Relaxed structures: Fm-3m RbCl(100) on R-3c RhF3(10-14)

3 cells of RbCl(100) on 2 of RhF3(10-14), with [011] along [1-210]; the film is strained by +4.4% and +3.3% in the plane and −0.9% along its normal. The learned potential PET-MAD placed the film on the substrate, for up to three pairs of terminations. DFT then relaxed up to 6 Å on each side of the interface, with the rest of the substrate held and the rest of the film rigid, and the same atoms of each slab alone.

The interface (18 Cl, 108 F, 18 Rb and 36 Rh atoms), relaxed in r2SCAN+rVV10:
180
Lattice="4.8371 0 0 0 14.3629 0 0 0 56" pbc="T T F"
F 3.458 3.339 7.534
F 1.373 6.931 7.535
F 3.458 10.52 7.534
F 1.373 14.113 7.535
F 3.995 0.888 8.534
F 0.84 4.48 8.542
F 3.995 8.07 8.534
F 0.84 11.662 8.542
Rh 4.827 2.695 8.641
Rh 0.005 6.284 8.64
Rh 4.827 9.876 8.641
Rh 0.005 13.466 8.64
F 3.208 5.518 9.549
F 3.208 12.699 9.549
F 1.623 1.928 9.55
F 1.623 9.109 9.55
F 4.05 3.053 10.404
F 0.783 6.637 10.405
F 4.05 10.234 10.404
F 0.783 13.818 10.405
F 3.25 0.527 11.282
Rh 2.425 2.324 11.294
F 1.585 4.117 11.283
Rh 2.41 5.914 11.293
F 3.25 7.709 11.282
Rh 2.425 9.505 11.294
F 1.585 11.298 11.283
Rh 2.41 13.096 11.293
F 0.801 1.615 12.174
F 4.035 5.208 12.174
F 0.801 8.796 12.174
F 4.035 12.39 12.174
F 3.21 2.725 13.081
F 1.627 6.316 13.081
F 3.21 9.907 13.081
F 1.627 13.498 13.081
F 4.001 0.201 13.943
Rh 0 1.996 13.943
F 0.836 3.792 13.943
Rh 0 5.587 13.943
F 4.001 7.382 13.943
Rh 0 9.178 13.943
F 0.836 10.973 13.943
Rh 0 12.768 13.943
F 1.627 1.267 14.805
F 3.21 4.858 14.805
F 1.627 8.448 14.805
F 3.21 12.039 14.805
F 4.046 2.393 15.714
F 0.791 5.983 15.714
F 4.046 9.574 15.714
F 0.791 13.165 15.714
Rh 2.419 1.663 16.576
F 1.583 3.459 16.576
Rh 2.419 5.254 16.576
F 3.254 7.05 16.576
Rh 2.419 8.845 16.576
F 1.583 10.64 16.576
Rh 2.419 12.436 16.576
F 3.254 14.231 16.576
F 0.791 0.934 17.438
F 4.046 4.525 17.438
F 0.791 8.116 17.438
F 4.046 11.706 17.438
F 3.21 2.06 18.347
F 1.627 5.651 18.347
F 3.21 9.241 18.347
F 1.627 12.832 18.347
Rh 0 1.331 19.209
F 0.836 3.126 19.209
Rh 0 4.922 19.209
F 4.001 6.717 19.209
Rh 0 8.512 19.209
F 0.836 10.308 19.209
Rh 0 12.103 19.209
F 4.001 13.898 19.209
F 1.627 0.602 20.071
F 3.21 4.192 20.071
F 1.627 7.783 20.071
F 3.21 11.374 20.071
F 4.046 1.727 20.98
F 0.791 5.318 20.98
F 4.046 8.909 20.98
F 0.791 12.499 20.98
Rh 2.419 0.998 21.842
F 1.583 2.793 21.842
Rh 2.419 4.589 21.842
F 3.254 6.384 21.842
Rh 2.419 8.18 21.842
F 1.583 9.975 21.842
Rh 2.419 11.77 21.842
F 3.254 13.566 21.842
F 0.791 0.269 22.704
F 4.046 3.86 22.704
F 0.791 7.45 22.704
F 4.046 11.041 22.704
F 3.21 1.395 23.614
F 1.627 4.985 23.614
F 3.21 8.576 23.614
F 1.627 12.167 23.614
Rh 0 0.665 24.475
F 0.836 2.461 24.475
Rh 0 4.256 24.475
F 4.001 6.052 24.475
Rh 0 7.847 24.475
F 0.836 9.642 24.475
Rh 0 11.438 24.475
F 4.001 13.233 24.475
F 3.21 3.527 25.337
F 1.627 7.118 25.337
F 3.21 10.708 25.337
F 1.627 14.299 25.337
F 0.793 4.642 26.243
F 4.039 8.251 26.237
F 0.822 11.816 26.247
F 4.049 1.037 26.25
Rh 2.433 0.312 27.142
Rh 2.412 3.907 27.117
F 3.236 5.713 27.058
Rh 2.416 7.51 27.066
F 1.606 9.306 27.078
Rh 2.447 11.098 27.134
F 1.601 2.108 27.151
F 3.268 12.885 27.158
F 0.767 6.761 27.812
F 4.073 3.179 27.917
F 4.141 10.452 27.954
F 0.792 13.983 28.011
F 3.215 7.875 28.8
F 3.258 0.655 28.912
F 1.555 4.36 28.854
F 1.68 11.416 28.948
F 3.871 5.369 29.604
Rh 0.011 7.061 29.567
F 0.884 8.816 29.589
Rh 4.714 3.617 29.746
Rh 0.038 10.579 29.791
Rh 0.099 14.324 29.848
F 0.773 1.825 29.865
F 4.17 12.446 29.917
F 3.092 2.912 30.403
F 3.222 9.877 30.515
F 1.507 6.454 30.591
F 1.751 13.77 30.646
Cl 0.162 4.291 32.025
Cl 0.564 10.144 32.139
Cl 4.435 0.196 32.151
Rb 2.982 7.774 32.158
Rb 2.805 12.049 32.208
Rb 2.076 2.001 32.437
Rb 0.244 4.851 35.31
Cl 2.684 7.372 35.376
Rb 0.219 0.111 35.452
Rb 0.28 9.77 35.463
Cl 2.671 12.107 35.49
Cl 2.671 2.487 35.553
Cl 0.258 0.131 38.69
Rb 2.676 2.525 38.69
Cl 0.258 4.918 38.69
Rb 2.676 7.312 38.69
Cl 0.258 9.706 38.69
Rb 2.676 12.1 38.69
Rb 0.258 0.131 41.939
Cl 2.676 2.525 41.939
Rb 0.258 4.918 41.939
Cl 2.676 7.312 41.939
Rb 0.258 9.706 41.939
Cl 2.676 12.1 41.939
Cl 0.25 0.13 45.202
Rb 2.688 2.534 45.197
Cl 0.25 4.918 45.202
Rb 2.688 7.321 45.197
Cl 0.25 9.705 45.202
Rb 2.688 12.109 45.197
Rb 0.257 0.131 48.43
Cl 2.674 2.523 48.436
Rb 0.257 4.919 48.43
Cl 2.674 7.311 48.436
Rb 0.257 9.706 48.43
Cl 2.674 12.098 48.436

The strained slab of Fm-3m RbCl(100) alone (18 Cl and 18 Rb atoms), relaxed in r2SCAN+rVV10:
36
Lattice="4.8371 0 0 0 14.3629 0 0 0 30.24" pbc="T T F"
Cl 0.287 0.143 7.002
Rb 2.676 2.531 7.009
Cl 0.26 4.921 6.999
Rb 2.693 7.312 7.005
Cl 0.282 9.716 6.996
Rb 2.699 12.102 7.011
Rb 0.286 0.128 10.23
Cl 2.694 2.526 10.235
Rb 0.279 4.914 10.233
Cl 2.696 7.319 10.22
Rb 0.289 9.712 10.23
Cl 2.704 12.103 10.229
Cl 0.286 0.125 13.498
Rb 2.705 2.519 13.498
Cl 0.286 4.913 13.498
Rb 2.705 7.307 13.498
Cl 0.286 9.7 13.498
Rb 2.705 12.094 13.498
Rb 0.286 0.125 16.747
Cl 2.705 2.519 16.747
Rb 0.286 4.913 16.747
Cl 2.705 7.307 16.747
Rb 0.286 9.7 16.747
Cl 2.705 12.094 16.747
Cl 0.279 0.124 20.01
Rb 2.716 2.528 20.005
Cl 0.279 4.912 20.01
Rb 2.716 7.316 20.005
Cl 0.279 9.7 20.01
Rb 2.716 12.103 20.005
Rb 0.285 0.126 23.238
Cl 2.702 2.517 23.244
Rb 0.285 4.913 23.238
Cl 2.702 7.305 23.244
Rb 0.285 9.701 23.238
Cl 2.702 12.093 23.244

The interface (18 Cl, 108 F, 18 Rb and 36 Rh atoms), relaxed in r2SCAN+rVV10:
180
Lattice="4.8371 0 0 0 14.3629 0 0 0 56" pbc="T T F"
F 0.694 2.489 7.146
F 0.694 9.671 7.146
F 1.481 6.884 7.86
F 1.481 14.065 7.86
F 4.023 0.888 8.796
F 0.854 4.483 8.815
F 4.023 8.069 8.796
F 0.854 11.664 8.815
Rh 0.029 2.668 8.873
Rh 0.046 6.296 8.9
Rh 0.029 9.849 8.873
Rh 0.046 13.478 8.9
F 1.658 2.009 9.745
F 1.658 9.19 9.745
F 3.222 5.536 9.791
F 3.222 12.718 9.791
F 4.034 3.061 10.691
F 0.796 6.673 10.666
F 4.034 10.242 10.691
F 0.796 13.855 10.666
F 3.247 0.551 11.523
Rh 2.419 5.931 11.543
F 3.247 7.732 11.523
Rh 2.419 13.113 11.543
Rh 2.417 2.352 11.556
F 1.585 4.142 11.554
Rh 2.417 9.533 11.556
F 1.585 11.323 11.554
F 0.792 1.61 12.421
F 4.041 5.216 12.42
F 0.792 8.791 12.421
F 4.041 12.397 12.42
F 3.21 2.725 13.329
F 1.627 6.316 13.329
F 3.21 9.907 13.329
F 1.627 13.498 13.329
F 4.001 0.201 14.191
Rh 0 1.996 14.191
F 0.836 3.792 14.191
Rh 0 5.587 14.191
F 4.001 7.382 14.191
Rh 0 9.178 14.191
F 0.836 10.973 14.191
Rh 0 12.768 14.191
F 1.627 1.267 15.053
F 3.21 4.858 15.053
F 1.627 8.448 15.053
F 3.21 12.039 15.053
F 4.046 2.393 15.963
F 0.791 5.983 15.963
F 4.046 9.574 15.963
F 0.791 13.165 15.963
Rh 2.419 1.663 16.824
F 1.583 3.459 16.824
Rh 2.419 5.254 16.824
F 3.254 7.05 16.824
Rh 2.419 8.845 16.824
F 1.583 10.64 16.824
Rh 2.419 12.436 16.824
F 3.254 14.231 16.824
F 0.791 0.934 17.686
F 4.046 4.525 17.686
F 0.791 8.116 17.686
F 4.046 11.706 17.686
F 3.21 2.06 18.596
F 1.627 5.651 18.596
F 3.21 9.241 18.596
F 1.627 12.832 18.596
Rh 0 1.331 19.457
F 0.836 3.126 19.457
Rh 0 4.922 19.457
F 4.001 6.717 19.457
Rh 0 8.512 19.457
F 0.836 10.308 19.457
Rh 0 12.103 19.457
F 4.001 13.898 19.457
F 1.627 0.602 20.319
F 3.21 4.192 20.319
F 1.627 7.783 20.319
F 3.21 11.374 20.319
F 4.046 1.727 21.229
F 0.791 5.318 21.229
F 4.046 8.909 21.229
F 0.791 12.499 21.229
Rh 2.419 0.998 22.09
F 1.583 2.793 22.09
Rh 2.419 4.589 22.09
F 3.254 6.384 22.09
Rh 2.419 8.18 22.09
F 1.583 9.975 22.09
Rh 2.419 11.77 22.09
F 3.254 13.566 22.09
F 0.791 0.269 22.952
F 4.046 3.86 22.952
F 0.791 7.45 22.952
F 4.046 11.041 22.952
F 3.21 1.395 23.862
F 1.627 4.985 23.862
F 3.21 8.576 23.862
F 1.627 12.167 23.862
Rh 0 0.665 24.723
F 0.836 2.461 24.723
Rh 0 4.256 24.723
F 4.001 6.052 24.723
Rh 0 7.847 24.723
F 0.836 9.642 24.723
Rh 0 11.438 24.723
F 4.001 13.233 24.723
F 3.21 3.527 25.585
F 1.627 7.118 25.585
F 3.21 10.708 25.585
F 1.627 14.299 25.585
F 4.016 1.046 26.5
F 0.805 4.653 26.451
F 4.042 8.223 26.488
F 0.793 11.853 26.491
F 1.6 9.302 27.272
Rh 2.414 11.093 27.318
Rh 2.39 0.319 27.39
F 1.538 2.102 27.385
Rh 2.373 3.893 27.379
F 3.216 5.692 27.438
Rh 2.417 7.503 27.363
F 3.232 12.888 27.352
F 4.117 10.368 27.996
F 0.754 6.807 28.171
F 0.736 13.982 28.24
F 3.764 3.175 28.6
F 1.344 4.366 28.931
F 3.258 8.002 29.101
F 1.643 11.391 29.146
F 3.163 0.635 29.202
F 0.93 8.967 29.813
Rh 4.784 10.656 29.822
F 3.93 12.434 29.917
Rh 0.077 7.221 29.998
F 0.785 1.685 30.15
Rh 4.815 14.208 30.077
Rh 0.108 3.6 30.256
F 4.143 5.413 30.272
F 1.735 6.596 30.658
F 1.584 13.507 30.881
F 1.658 3.826 31.343
F 0.287 10.799 31.728
Cl 4.242 7.812 32.175
Cl 4.156 14.116 32.347
Rb 2.611 11.445 32.431
Cl 4.1 3.422 32.523
Rb 1.765 1.499 32.645
Rb 1.9 5.781 32.975
Rb 4.542 8.752 35.687
Cl 2.122 11.189 35.746
Rb 4.514 13.577 35.784
Cl 2.066 1.581 35.899
Rb 4.471 3.915 35.86
Cl 2.119 6.393 36.01
Rb 2.092 1.572 39.089
Cl 4.511 3.965 39.089
Rb 2.092 6.359 39.089
Cl 4.511 8.753 39.089
Rb 2.092 11.147 39.089
Cl 4.511 13.541 39.089
Cl 2.092 1.572 42.338
Rb 4.511 3.965 42.338
Cl 2.092 6.359 42.338
Rb 4.511 8.753 42.338
Cl 2.092 11.147 42.338
Rb 4.511 13.541 42.338
Rb 2.104 1.581 45.596
Cl 4.503 3.964 45.601
Rb 2.104 6.368 45.596
Cl 4.503 8.752 45.601
Rb 2.104 11.156 45.596
Cl 4.503 13.54 45.601
Cl 2.09 1.57 48.835
Rb 4.51 3.966 48.829
Cl 2.09 6.358 48.835
Rb 4.51 8.753 48.829
Cl 2.09 11.145 48.835
Rb 4.51 13.541 48.829

The interface (18 Cl, 108 F, 18 Rb and 36 Rh atoms), relaxed in r2SCAN+rVV10:
180
Lattice="4.8371 0 0 0 14.3629 0 0 0 57.6" pbc="T T F"
F 0.785 2.162 7.182
F 4.013 5.749 7.191
F 0.785 9.343 7.182
F 4.013 12.93 7.191
F 3.984 0.779 8.78
Rh 0.007 2.562 8.825
F 0.839 4.372 8.778
Rh 4.819 6.154 8.821
F 3.984 7.961 8.78
Rh 0.007 9.743 8.825
F 0.839 11.553 8.778
Rh 4.819 13.335 8.821
F 1.643 1.957 9.72
F 3.193 5.538 9.724
F 1.643 9.139 9.72
F 3.193 12.719 9.724
F 3.989 3.077 10.603
F 0.849 6.67 10.598
F 3.989 10.258 10.603
F 0.849 13.852 10.598
F 3.252 0.557 11.507
Rh 2.408 2.35 11.517
F 1.583 4.148 11.503
Rh 2.428 5.941 11.516
F 3.252 7.739 11.507
Rh 2.408 9.531 11.517
F 1.583 11.329 11.503
Rh 2.428 13.123 11.516
F 0.787 1.609 12.382
F 4.048 5.204 12.382
F 0.787 8.79 12.382
F 4.048 12.385 12.382
F 3.21 2.725 13.286
F 1.627 6.316 13.286
F 3.21 9.907 13.286
F 1.627 13.498 13.286
F 4.001 0.201 14.148
Rh 0 1.996 14.148
F 0.836 3.792 14.148
Rh 0 5.587 14.148
F 4.001 7.382 14.148
Rh 0 9.178 14.148
F 0.836 10.973 14.148
Rh 0 12.768 14.148
F 1.627 1.267 15.01
F 3.21 4.858 15.01
F 1.627 8.448 15.01
F 3.21 12.039 15.01
F 4.046 2.393 15.92
F 0.791 5.983 15.92
F 4.046 9.574 15.92
F 0.791 13.165 15.92
Rh 2.419 1.663 16.781
F 1.583 3.459 16.781
Rh 2.419 5.254 16.781
F 3.254 7.05 16.781
Rh 2.419 8.845 16.781
F 1.583 10.64 16.781
Rh 2.419 12.436 16.781
F 3.254 14.231 16.781
F 0.791 0.934 17.643
F 4.046 4.525 17.643
F 0.791 8.116 17.643
F 4.046 11.706 17.643
F 3.21 2.06 18.553
F 1.627 5.651 18.553
F 3.21 9.241 18.553
F 1.627 12.832 18.553
Rh 0 1.331 19.414
F 0.836 3.126 19.414
Rh 0 4.922 19.414
F 4.001 6.717 19.414
Rh 0 8.512 19.414
F 0.836 10.308 19.414
Rh 0 12.103 19.414
F 4.001 13.898 19.414
F 1.627 0.602 20.276
F 3.21 4.192 20.276
F 1.627 7.783 20.276
F 3.21 11.374 20.276
F 4.046 1.727 21.186
F 0.791 5.318 21.186
F 4.046 8.909 21.186
F 0.791 12.499 21.186
Rh 2.419 0.998 22.047
F 1.583 2.793 22.047
Rh 2.419 4.589 22.047
F 3.254 6.384 22.047
Rh 2.419 8.18 22.047
F 1.583 9.975 22.047
Rh 2.419 11.77 22.047
F 3.254 13.566 22.047
F 0.791 0.269 22.909
F 4.046 3.86 22.909
F 0.791 7.45 22.909
F 4.046 11.041 22.909
F 3.21 1.395 23.819
F 1.627 4.985 23.819
F 3.21 8.576 23.819
F 1.627 12.167 23.819
Rh 0 0.665 24.681
F 0.836 2.461 24.681
Rh 0 4.256 24.681
F 4.001 6.052 24.681
Rh 0 7.847 24.681
F 0.836 9.642 24.681
Rh 0 11.438 24.681
F 4.001 13.233 24.681
F 3.21 3.527 25.542
F 1.627 7.118 25.542
F 3.21 10.708 25.542
F 1.627 14.299 25.542
F 0.788 11.826 26.449
F 4.05 1.049 26.45
F 0.784 4.638 26.451
F 4.053 8.233 26.45
Rh 2.427 0.308 27.314
F 1.588 2.1 27.324
Rh 2.408 3.898 27.317
F 3.243 5.694 27.316
Rh 2.425 7.492 27.306
F 1.591 9.288 27.302
Rh 2.415 11.084 27.305
F 3.254 12.876 27.312
F 4.015 3.183 28.195
F 0.822 6.76 28.172
F 4.012 10.347 28.181
F 0.832 13.944 28.209
F 3.193 0.691 29.109
F 1.641 4.266 29.123
F 3.179 7.864 29.108
F 1.664 11.467 29.099
Rh 4.827 0.078 29.993
F 0.82 1.871 30.049
Rh 4.82 3.676 29.998
F 3.992 5.469 30.016
Rh 0.001 7.266 29.955
F 0.855 9.047 29.966
Rh 0.023 10.848 29.951
F 4.005 12.631 30.008
F 4.018 0.491 31.648
F 4.079 7.664 31.639
F 0.837 11.25 31.606
F 0.709 4.05 31.701
Rb 0.066 1.762 33.985
Rb 0.036 6.38 34.022
Cl 2.264 13.632 34.144
Cl 2.531 4.061 34.196
Cl 2.343 8.831 34.195
Rb 4.697 11.242 34.151
Cl 4.813 1.668 37.349
Rb 2.4 4.053 37.378
Cl 4.815 6.442 37.362
Rb 2.387 8.827 37.38
Cl 4.8 11.243 37.401
Rb 2.386 13.652 37.356
Rb 4.809 1.662 40.62
Cl 2.391 4.056 40.62
Rb 4.809 6.449 40.62
Cl 2.391 8.843 40.62
Rb 4.809 11.237 40.62
Cl 2.391 13.631 40.62
Cl 4.809 1.662 43.868
Rb 2.391 4.056 43.868
Cl 4.809 6.449 43.868
Rb 2.391 8.843 43.868
Cl 4.809 11.237 43.868
Rb 2.391 13.631 43.868
Rb 4.821 1.671 47.127
Cl 2.384 4.055 47.132
Rb 4.821 6.458 47.127
Cl 2.384 8.842 47.132
Rb 4.821 11.246 47.127
Cl 2.384 13.63 47.132
Cl 4.807 1.66 50.365
Rb 2.39 4.056 50.36
Cl 4.807 6.448 50.365
Rb 2.39 8.844 50.36
Cl 4.807 11.235 50.365
Rb 2.39 13.631 50.36
